Relaxed crystal structures

Hg3Cd8FeTe12 (P1), relaxed in r2SCAN+rVV10:
{"group": "P1", "cell": {"a": 10.238, "b": 7.948, "c": 10.236, "alpha": 82.76, "beta": 84.22, "gamma": 82.75}, "sites": [["Fe", "1a", 0.4159, 0.4999, 0.5828], ["Hg", "1a", 0.8275, 0.2537, 0.6671], ["Hg", "1a", 0.9168, 0.9995, 0.0824], ["Hg", "1a", 0.3369, 0.7477, 0.1723], ["Cd", "1a", 0.5813, -0.0002, 0.4181], ["Cd", "1a", 0.1701, 0.2516, 0.3362], ["Cd", "1a", 0.4997, 0.2512, 0.9957], ["Cd", "1a", 0.2515, 0.9993, 0.7471], ["Cd", "1a", 0.0855, 0.5013, 0.9131], ["Cd", "1a", 0.6643, 0.7477, 0.8304], ["Cd", "1a", 1.0046, 0.7485, 0.501], ["Cd", "1a", 0.747, 0.5002, 0.2517], ["Te", "1a", 0.9378, 0.4382, 0.4367], ["Te", "1a", 0.6848, 0.187, 0.1865], ["Te", "1a", 0.5161, 0.6794, 0.3693], ["Te", "1a", 0.1054, 0.94, 0.2716], ["Te", "1a", 0.3592, 0.2032, 0.5254], ["Te", "1a", 0.2708, 0.4375, 0.1037], ["Te", "1a", 0.4369, 0.9355, 0.9385], ["Te", "1a", 0.2012, 0.6802, 0.681], ["Te", "1a", 0.0206, 0.1874, 0.8513], ["Te", "1a", 0.5916, 0.4404, 0.7601], ["Te", "1a", 0.8525, 0.6844, 0.019], ["Te", "1a", 0.773, 0.9353, 0.6031]]}

Hg3Cd8TcTe12 (P1), relaxed in r2SCAN+rVV10:
{"group": "P1", "cell": {"a": 10.296, "b": 7.974, "c": 10.297, "alpha": 82.61, "beta": 84.26, "gamma": 82.6}, "sites": [["Tc", "1a", 0.4161, 0.4998, 0.5835], ["Hg", "1a", 0.8333, 0.2493, 0.6672], ["Hg", "1a", 0.9168, 0.9988, 0.0843], ["Hg", "1a", 0.3343, 0.7503, 0.1657], ["Cd", "1a", 0.5815, -0.0002, 0.4161], ["Cd", "1a", 0.1669, 0.2505, 0.3335], ["Cd", "1a", 0.5003, 0.2498, 0.9985], ["Cd", "1a", 0.2491, 0.9989, 0.7486], ["Cd", "1a", 0.0832, 0.5009, 0.9165], ["Cd", "1a", 0.6665, 0.7487, 0.8323], ["Cd", "1a", 0.9997, 0.7494, 0.5006], ["Cd", "1a", 0.7485, 0.5001, 0.2504], ["Te", "1a", 0.937, 0.4377, 0.4368], ["Te", "1a", 0.6861, 0.1875, 0.1873], ["Te", "1a", 0.5186, 0.6841, 0.3584], ["Te", "1a", 0.1047, 0.9372, 0.2719], ["Te", "1a", 0.3544, 0.1919, 0.5217], ["Te", "1a", 0.2709, 0.4366, 0.1035], ["Te", "1a", 0.4376, 0.9376, 0.9355], ["Te", "1a", 0.1902, 0.6842, 0.6858], ["Te", "1a", 0.0211, 0.1872, 0.8546], ["Te", "1a", 0.6005, 0.4382, 0.7671], ["Te", "1a", 0.853, 0.6863, 0.0205], ["Te", "1a", 0.7698, 0.9366, 0.6032]]}

Hg3Cd8WTe12 (P1), relaxed in r2SCAN+rVV10:
{"group": "P1", "cell": {"a": 10.448, "b": 8.022, "c": 9.999, "alpha": 84.45, "beta": 83.98, "gamma": 82.51}, "sites": [["W", "1a", 0.417, 0.504, 0.5832], ["Hg", "1a", 0.8522, 0.2464, 0.6677], ["Hg", "1a", 0.9102, 1.0006, 0.0897], ["Hg", "1a", 0.3382, 0.749, 0.1775], ["Cd", "1a", 0.5782, 0.0285, 0.42], ["Cd", "1a", 0.1721, 0.2546, 0.3336], ["Cd", "1a", 0.4998, 0.2484, 0.9837], ["Cd", "1a", 0.2506, 0.9775, 0.7536], ["Cd", "1a", 0.0866, 0.5002, 0.9164], ["Cd", "1a", 0.6677, 0.7417, 0.8254], ["Cd", "1a", 0.9907, 0.7533, 0.4922], ["Cd", "1a", 0.7423, 0.5096, 0.251], ["Te", "1a", 0.9372, 0.4374, 0.4302], ["Te", "1a", 0.68, 0.1988, 0.182], ["Te", "1a", 0.5192, 0.7018, 0.3745], ["Te", "1a", 0.1054, 0.9422, 0.2713], ["Te", "1a", 0.347, 0.2003, 0.5386], ["Te", "1a", 0.2767, 0.4387, 0.102], ["Te", "1a", 0.4406, 0.9271, 0.938], ["Te", "1a", 0.1863, 0.674, 0.673], ["Te", "1a", 0.0289, 0.1802, 0.8614], ["Te", "1a", 0.6076, 0.43, 0.7505], ["Te", "1a", 0.8529, 0.6866, 0.0177], ["Te", "1a", 0.7683, 0.9432, 0.6028]]}

Hg3Cd8OsTe12 (P1), relaxed in r2SCAN+rVV10:
{"group": "P1", "cell": {"a": 10.368, "b": 7.987, "c": 9.99, "alpha": 84.07, "beta": 84.04, "gamma": 82.65}, "sites": [["Os", "1a", 0.4145, 0.5008, 0.5845], ["Hg", "1a", 0.8389, 0.2542, 0.67], ["Hg", "1a", 0.9104, 0.9989, 0.0882], ["Hg", "1a", 0.34, 0.7462, 0.1827], ["Cd", "1a", 0.5782, 0.0178, 0.4226], ["Cd", "1a", 0.1727, 0.2536, 0.3369], ["Cd", "1a", 0.4972, 0.2483, 0.9858], ["Cd", "1a", 0.2504, 0.9841, 0.7511], ["Cd", "1a", 0.0868, 0.5005, 0.9138], ["Cd", "1a", 0.6648, 0.7427, 0.8255], ["Cd", "1a", 0.9969, 0.7504, 0.4951], ["Cd", "1a", 0.7407, 0.5059, 0.2539], ["Te", "1a", 0.9373, 0.4373, 0.4323], ["Te", "1a", 0.6788, 0.1938, 0.1837], ["Te", "1a", 0.515, 0.6888, 0.385], ["Te", "1a", 0.1056, 0.9427, 0.2713], ["Te", "1a", 0.3527, 0.2088, 0.5381], ["Te", "1a", 0.2744, 0.4392, 0.1034], ["Te", "1a", 0.438, 0.9266, 0.9406], ["Te", "1a", 0.1977, 0.6718, 0.672], ["Te", "1a", 0.0247, 0.1819, 0.8578], ["Te", "1a", 0.5948, 0.4356, 0.7483], ["Te", "1a", 0.8511, 0.6835, 0.0182], ["Te", "1a", 0.772, 0.9404, 0.6036]]}

Hg3Cd8ReTe12 (P1), relaxed in r2SCAN+rVV10:
{"group": "P1", "cell": {"a": 10.285, "b": 7.962, "c": 10.285, "alpha": 82.66, "beta": 84.24, "gamma": 82.61}, "sites": [["Re", "1a", 0.4159, 0.5013, 0.5848], ["Hg", "1a", 0.832, 0.2502, 0.6678], ["Hg", "1a", 0.9168, 0.9988, 0.0852], ["Hg", "1a", 0.3352, 0.7502, 0.1668], ["Cd", "1a", 0.5805, 0.0007, 0.417], ["Cd", "1a", 0.1673, 0.2521, 0.3342], ["Cd", "1a", 0.4995, 0.2499, 0.9975], ["Cd", "1a", 0.2495, 0.9993, 0.748], ["Cd", "1a", 0.0833, 0.5007, 0.9162], ["Cd", "1a", 0.6666, 0.7489, 0.8315], ["Cd", "1a", 1.0003, 0.749, 0.5001], ["Cd", "1a", 0.7471, 0.4999, 0.251], ["Te", "1a", 0.9363, 0.4378, 0.4368], ["Te", "1a", 0.685, 0.1871, 0.187], ["Te", "1a", 0.5165, 0.6819, 0.363], ["Te", "1a", 0.1054, 0.9381, 0.2723], ["Te", "1a", 0.3551, 0.1982, 0.5231], ["Te", "1a", 0.2708, 0.4371, 0.1035], ["Te", "1a", 0.4376, 0.937, 0.9353], ["Te", "1a", 0.193, 0.6822, 0.6843], ["Te", "1a", 0.0208, 0.1867, 0.8545], ["Te", "1a", 0.5973, 0.4395, 0.7644], ["Te", "1a", 0.8524, 0.6858, 0.0206], ["Te", "1a", 0.7701, 0.9366, 0.6028]]}

Hg3Cd8ReTe12 (P1), relaxed in r2SCAN+rVV10:
{"group": "P1", "cell": {"a": 10.357, "b": 7.862, "c": 10.324, "alpha": 81.13, "beta": 84.73, "gamma": 81.34}, "sites": [["Re", "1a", 0.4122, 0.4979, 0.585], ["Hg", "1a", 0.8208, 0.2723, 0.6706], ["Hg", "1a", 0.9209, 0.9963, 0.0874], ["Hg", "1a", 0.351, 0.744, 0.1797], ["Cd", "1a", 0.5812, -0.0002, 0.4191], ["Cd", "1a", 0.1655, 0.2496, 0.3314], ["Cd", "1a", 0.4962, 0.2602, 0.9913], ["Cd", "1a", 0.2483, 0.9977, 0.748], ["Cd", "1a", 0.0802, 0.4941, 0.9226], ["Cd", "1a", 0.6665, 0.7699, 0.8298], ["Cd", "1a", 1.0046, 0.7495, 0.5034], ["Cd", "1a", 0.7539, 0.4883, 0.2484], ["Te", "1a", 0.9398, 0.4404, 0.4368], ["Te", "1a", 0.6836, 0.1822, 0.183], ["Te", "1a", 0.5287, 0.664, 0.3781], ["Te", "1a", 0.1111, 0.9333, 0.2727], ["Te", "1a", 0.3546, 0.2035, 0.5214], ["Te", "1a", 0.2714, 0.4429, 0.1057], ["Te", "1a", 0.4349, 0.9418, 0.9395], ["Te", "1a", 0.1986, 0.6718, 0.6903], ["Te", "1a", 0.0181, 0.1857, 0.8529], ["Te", "1a", 0.5868, 0.4656, 0.7582], ["Te", "1a", 0.8513, 0.6866, 0.0205], ["Te", "1a", 0.776, 0.9482, 0.601]]}

Hg3Cd8MnTe12 (P1), relaxed in r2SCAN+rVV10:
{"group": "P1", "cell": {"a": 10.276, "b": 7.96, "c": 10.277, "alpha": 82.59, "beta": 84.27, "gamma": 82.58}, "sites": [["Mn", "1a", 0.416, 0.4997, 0.5829], ["Hg", "1a", 0.8306, 0.251, 0.6665], ["Hg", "1a", 0.9163, 0.9995, 0.0831], ["Hg", "1a", 0.3339, 0.7489, 0.1691], ["Cd", "1a", 0.5814, -0.0003, 0.4171], ["Cd", "1a", 0.1683, 0.2505, 0.335], ["Cd", "1a", 0.4999, 0.2506, 0.9974], ["Cd", "1a", 0.2501, 0.9989, 0.7486], ["Cd", "1a", 0.0839, 0.5011, 0.9149], ["Cd", "1a", 0.6653, 0.7482, 0.8323], ["Cd", "1a", 1.0017, 0.7488, 0.5012], ["Cd", "1a", 0.7478, 0.5004, 0.2508], ["Te", "1a", 0.9374, 0.438, 0.4367], ["Te", "1a", 0.6854, 0.1875, 0.1872], ["Te", "1a", 0.518, 0.6825, 0.3622], ["Te", "1a", 0.1041, 0.9386, 0.272], ["Te", "1a", 0.3561, 0.1961, 0.5233], ["Te", "1a", 0.2705, 0.4367, 0.1038], ["Te", "1a", 0.4369, 0.9367, 0.9378], ["Te", "1a", 0.1947, 0.6825, 0.6844], ["Te", "1a", 0.0205, 0.1874, 0.8529], ["Te", "1a", 0.5971, 0.4397, 0.7648], ["Te", "1a", 0.853, 0.6856, 0.0201], ["Te", "1a", 0.771, 0.9357, 0.6036]]}

CuHg3Cd8Te12 (P1), relaxed in r2SCAN+rVV10:
{"group": "P1", "cell": {"a": 10.219, "b": 7.881, "c": 10.221, "alpha": 82.52, "beta": 84.23, "gamma": 82.56}, "sites": [["Cu", "1a", 0.4156, 0.5004, 0.5827], ["Hg", "1a", 0.8232, 0.2592, 0.6708], ["Hg", "1a", 0.917, 1.0005, 0.0826], ["Hg", "1a", 0.3417, 0.7469, 0.1738], ["Cd", "1a", 0.5772, -0.0011, 0.4194], ["Cd", "1a", 0.1725, 0.2495, 0.3393], ["Cd", "1a", 0.5005, 0.2552, 0.9936], ["Cd", "1a", 0.2519, 0.9974, 0.7424], ["Cd", "1a", 0.0866, 0.5054, 0.91], ["Cd", "1a", 0.664, 0.7465, 0.8295], ["Cd", "1a", 1.0059, 0.7475, 0.5034], ["Cd", "1a", 0.7441, 0.5034, 0.2533], ["Te", "1a", 0.9373, 0.4374, 0.4369], ["Te", "1a", 0.684, 0.1867, 0.1871], ["Te", "1a", 0.5139, 0.6746, 0.3747], ["Te", "1a", 0.1063, 0.9387, 0.2713], ["Te", "1a", 0.3601, 0.2105, 0.5264], ["Te", "1a", 0.2697, 0.4382, 0.1041], ["Te", "1a", 0.436, 0.9372, 0.9375], ["Te", "1a", 0.2059, 0.6752, 0.6784], ["Te", "1a", 0.0212, 0.1874, 0.8506], ["Te", "1a", 0.5863, 0.4448, 0.7562], ["Te", "1a", 0.8522, 0.6843, 0.019], ["Te", "1a", 0.7727, 0.9375, 0.6025]]}

Hg3Cd8MoTe12 (P1), relaxed in r2SCAN+rVV10:
{"group": "P1", "cell": {"a": 10.395, "b": 7.891, "c": 10.361, "alpha": 80.81, "beta": 84.79, "gamma": 81.06}, "sites": [["Mo", "1a", 0.4147, 0.4937, 0.5842], ["Hg", "1a", 0.8271, 0.2646, 0.6674], ["Hg", "1a", 0.9203, 0.9965, 0.0858], ["Hg", "1a", 0.3424, 0.7473, 0.1748], ["Cd", "1a", 0.5818, -0.0022, 0.4154], ["Cd", "1a", 0.1648, 0.2486, 0.3304], ["Cd", "1a", 0.4993, 0.2614, 0.9921], ["Cd", "1a", 0.2483, 0.9975, 0.7492], ["Cd", "1a", 0.0804, 0.496, 0.9222], ["Cd", "1a", 0.6671, 0.77, 0.833], ["Cd", "1a", 1.0024, 0.7503, 0.506], ["Cd", "1a", 0.7553, 0.4906, 0.2473], ["Te", "1a", 0.9406, 0.442, 0.4365], ["Te", "1a", 0.6862, 0.1846, 0.1834], ["Te", "1a", 0.5307, 0.6706, 0.3652], ["Te", "1a", 0.1078, 0.9336, 0.2737], ["Te", "1a", 0.3525, 0.1901, 0.5179], ["Te", "1a", 0.2724, 0.4414, 0.1053], ["Te", "1a", 0.4354, 0.9452, 0.9398], ["Te", "1a", 0.1931, 0.6767, 0.6938], ["Te", "1a", 0.0196, 0.1874, 0.8537], ["Te", "1a", 0.5983, 0.4642, 0.7634], ["Te", "1a", 0.8536, 0.6881, 0.0211], ["Te", "1a", 0.7728, 0.948, 0.6012]]}

Hg3Cd8RuTe12 (P1), relaxed in r2SCAN+rVV10:
{"group": "P1", "cell": {"a": 10.241, "b": 7.909, "c": 10.245, "alpha": 82.82, "beta": 84.12, "gamma": 82.96}, "sites": [["Ru", "1a", 0.4163, 0.5019, 0.5847], ["Hg", "1a", 0.8269, 0.2562, 0.6715], ["Hg", "1a", 0.918, 0.9996, 0.0841], ["Hg", "1a", 0.34, 0.7489, 0.1722], ["Cd", "1a", 0.58, 0.0005, 0.4206], ["Cd", "1a", 0.1699, 0.2533, 0.3367], ["Cd", "1a", 0.4993, 0.2513, 0.9971], ["Cd", "1a", 0.2522, 1.0002, 0.7456], ["Cd", "1a", 0.0861, 0.5044, 0.9127], ["Cd", "1a", 0.6656, 0.747, 0.8303], ["Cd", "1a", 1.0036, 0.7492, 0.5004], ["Cd", "1a", 0.746, 0.5004, 0.2533], ["Te", "1a", 0.9366, 0.4373, 0.4376], ["Te", "1a", 0.6843, 0.1851, 0.1873], ["Te", "1a", 0.5136, 0.6758, 0.3727], ["Te", "1a", 0.1068, 0.9398, 0.2716], ["Te", "1a", 0.3592, 0.2106, 0.5251], ["Te", "1a", 0.2704, 0.4386, 0.1034], ["Te", "1a", 0.4373, 0.9354, 0.9366], ["Te", "1a", 0.2021, 0.6786, 0.6783], ["Te", "1a", 0.0219, 0.187, 0.8523], ["Te", "1a", 0.5894, 0.4403, 0.7597], ["Te", "1a", 0.852, 0.6837, 0.0198], ["Te", "1a", 0.7727, 0.9365, 0.6033]]}

Hg3Cd8CrTe12 (P1), relaxed in r2SCAN+rVV10:
{"group": "P1", "cell": {"a": 10.333, "b": 7.903, "c": 10.317, "alpha": 81.38, "beta": 84.79, "gamma": 81.36}, "sites": [["Cr", "1a", 0.415, 0.4977, 0.5815], ["Hg", "1a", 0.8243, 0.2622, 0.6657], ["Hg", "1a", 0.9182, 0.9988, 0.084], ["Hg", "1a", 0.3398, 0.7472, 0.1725], ["Cd", "1a", 0.581, -0.0005, 0.4154], ["Cd", "1a", 0.167, 0.2477, 0.3341], ["Cd", "1a", 0.4984, 0.2588, 0.9936], ["Cd", "1a", 0.2482, 0.9981, 0.7474], ["Cd", "1a", 0.0816, 0.4975, 0.9183], ["Cd", "1a", 0.6652, 0.7622, 0.8314], ["Cd", "1a", 1.0048, 0.7486, 0.5049], ["Cd", "1a", 0.7519, 0.4971, 0.2477], ["Te", "1a", 0.9395, 0.441, 0.4367], ["Te", "1a", 0.6856, 0.1874, 0.1845], ["Te", "1a", 0.526, 0.6759, 0.3651], ["Te", "1a", 0.1064, 0.9357, 0.273], ["Te", "1a", 0.3549, 0.1952, 0.5217], ["Te", "1a", 0.2705, 0.4394, 0.106], ["Te", "1a", 0.4351, 0.9429, 0.9394], ["Te", "1a", 0.1975, 0.6758, 0.691], ["Te", "1a", 0.0182, 0.1878, 0.8519], ["Te", "1a", 0.5936, 0.4574, 0.7625], ["Te", "1a", 0.8532, 0.6878, 0.0194], ["Te", "1a", 0.7733, 0.9432, 0.6017]]}

Hg3Cd8CrTe12 (P1), relaxed in r2SCANh:
{"group": "P1", "cell": {"a": 10.366, "b": 7.953, "c": 10.355, "alpha": 81.49, "beta": 84.7, "gamma": 81.6}, "sites": [["Cr", "1a", 0.4158, 0.4993, 0.5828], ["Hg", "1a", 0.8267, 0.2611, 0.666], ["Hg", "1a", 0.9183, 0.999, 0.084], ["Hg", "1a", 0.339, 0.7472, 0.1741], ["Cd", "1a", 0.5811, 0.0001, 0.4159], ["Cd", "1a", 0.1674, 0.2482, 0.334], ["Cd", "1a", 0.4984, 0.2585, 0.9941], ["Cd", "1a", 0.2481, 0.9992, 0.7483], ["Cd", "1a", 0.0811, 0.4993, 0.9191], ["Cd", "1a", 0.6648, 0.7633, 0.8322], ["Cd", "1a", 1.0039, 0.7492, 0.5049], ["Cd", "1a", 0.7527, 0.496, 0.2478], ["Te", "1a", 0.9395, 0.4411, 0.4367], ["Te", "1a", 0.6859, 0.1872, 0.1845], ["Te", "1a", 0.5269, 0.6767, 0.3637], ["Te", "1a", 0.106, 0.9363, 0.2728], ["Te", "1a", 0.3548, 0.1945, 0.5213], ["Te", "1a", 0.2705, 0.4403, 0.1058], ["Te", "1a", 0.4344, 0.9427, 0.9404], ["Te", "1a", 0.1953, 0.6785, 0.6916], ["Te", "1a", 0.0182, 0.1889, 0.8529], ["Te", "1a", 0.5961, 0.4565, 0.7632], ["Te", "1a", 0.8528, 0.6888, 0.0199], ["Te", "1a", 0.7729, 0.9438, 0.602]]}
